Relaxed crystal structures

NaCoO2 (I-42d), relaxed in r2SCAN+U:
{"group": "I-42d", "cell": {"a": 5.316, "c": 7.058}, "sites": [["Na", "4b", 0, 0, 0.5], ["Co", "4a", 0, 0, 0], ["O", "8d", 0.1773, 0.25, 0.125]]}

KCo2O4 (I-4), relaxed in r2SCAN+U:
{"group": "I-4", "cell": {"a": 5.601, "c": 7.59}, "sites": [["K", "2b", 0, 0, 0.5], ["Co", "2a", 0, 0, 0], ["Co", "2c", 0, 0.5, 0.25], ["O", "8g", 0.1072, 0.2587, 0.122]]}

TlCoO2 (I-42d), relaxed in r2SCAN+U:
{"group": "I-42d", "cell": {"a": 5.829, "c": 7.413}, "sites": [["Tl", "4b", 0, 0, 0.5], ["Co", "4a", 0, 0, 0], ["O", "8d", 0.1136, 0.25, 0.125]]}
